Relaxed structures: P-3m1 SnSe2(0001) on Fd-3m Ge(111)

1 cell of SnSe2(0001) on 1 of Ge(111), with [1-210] along [10-1]; the film is strained by +4.3% and +4.3% in the plane and −4.4% along its normal. The learned potential PET-MAD placed the film on the substrate, for up to three pairs of terminations. DFT then relaxed up to 6 Å on each side of the interface, with the rest of the substrate held and the rest of the film rigid, and the same atoms of each slab alone.

The interface (14 Ge, 1 H, 8 Se and 4 Sn atoms), relaxed in r2SCAN+rVV10:
27
Lattice="4.0008 0 0 -2.0004 3.4648 0 0 0 60.48" pbc="T T F"
H 2.011 1.156 7.681
Ge 2.009 1.157 9.223
Ge 0.008 2.312 10.002
Ge 0.007 2.311 12.447
Ge 0.007 0.001 13.269
Ge 0 0 15.718
Ge 2 1.155 16.535
Ge 2 1.155 18.985
Ge 0 2.31 19.802
Ge 0 2.31 22.252
Ge 0 0 23.068
Ge 1.995 3.462 25.517
Ge 1.993 1.153 26.334
Ge 1.981 1.162 28.786
Ge -0.022 2.318 29.57
Se -0.013 2.291 31.948
Sn 1.979 1.141 33.703
Se 1.978 3.453 35.187
Se 0.003 2.283 38.034
Sn 2.003 1.128 39.553
Se 2.003 3.437 41.073
Se 0.003 2.283 43.979
Sn 2.003 1.128 45.498
Se 2.003 3.437 47.018
Se -0.003 2.305 49.905
Sn 2 1.146 51.426
Se 1.997 3.454 52.938

The strained slab of P-3m1 SnSe2(0001) alone (8 Se and 4 Sn atoms), relaxed in r2SCAN+rVV10:
12
Lattice="4.0008 0 0 -2.0004 3.4648 0 0 0 34.56" pbc="T T F"
Se -0.02 2.303 6.875
Sn 1.984 1.143 8.384
Se 1.983 3.452 9.904
Se -0.026 2.295 12.781
Sn 1.975 1.139 14.3
Se 1.974 3.449 15.821
Se -0.026 2.295 18.726
Sn 1.975 1.139 20.245
Se 1.974 3.449 21.766
Se -0.032 2.316 24.653
Sn 1.972 1.157 26.174
Se 3.968 0.001 27.685
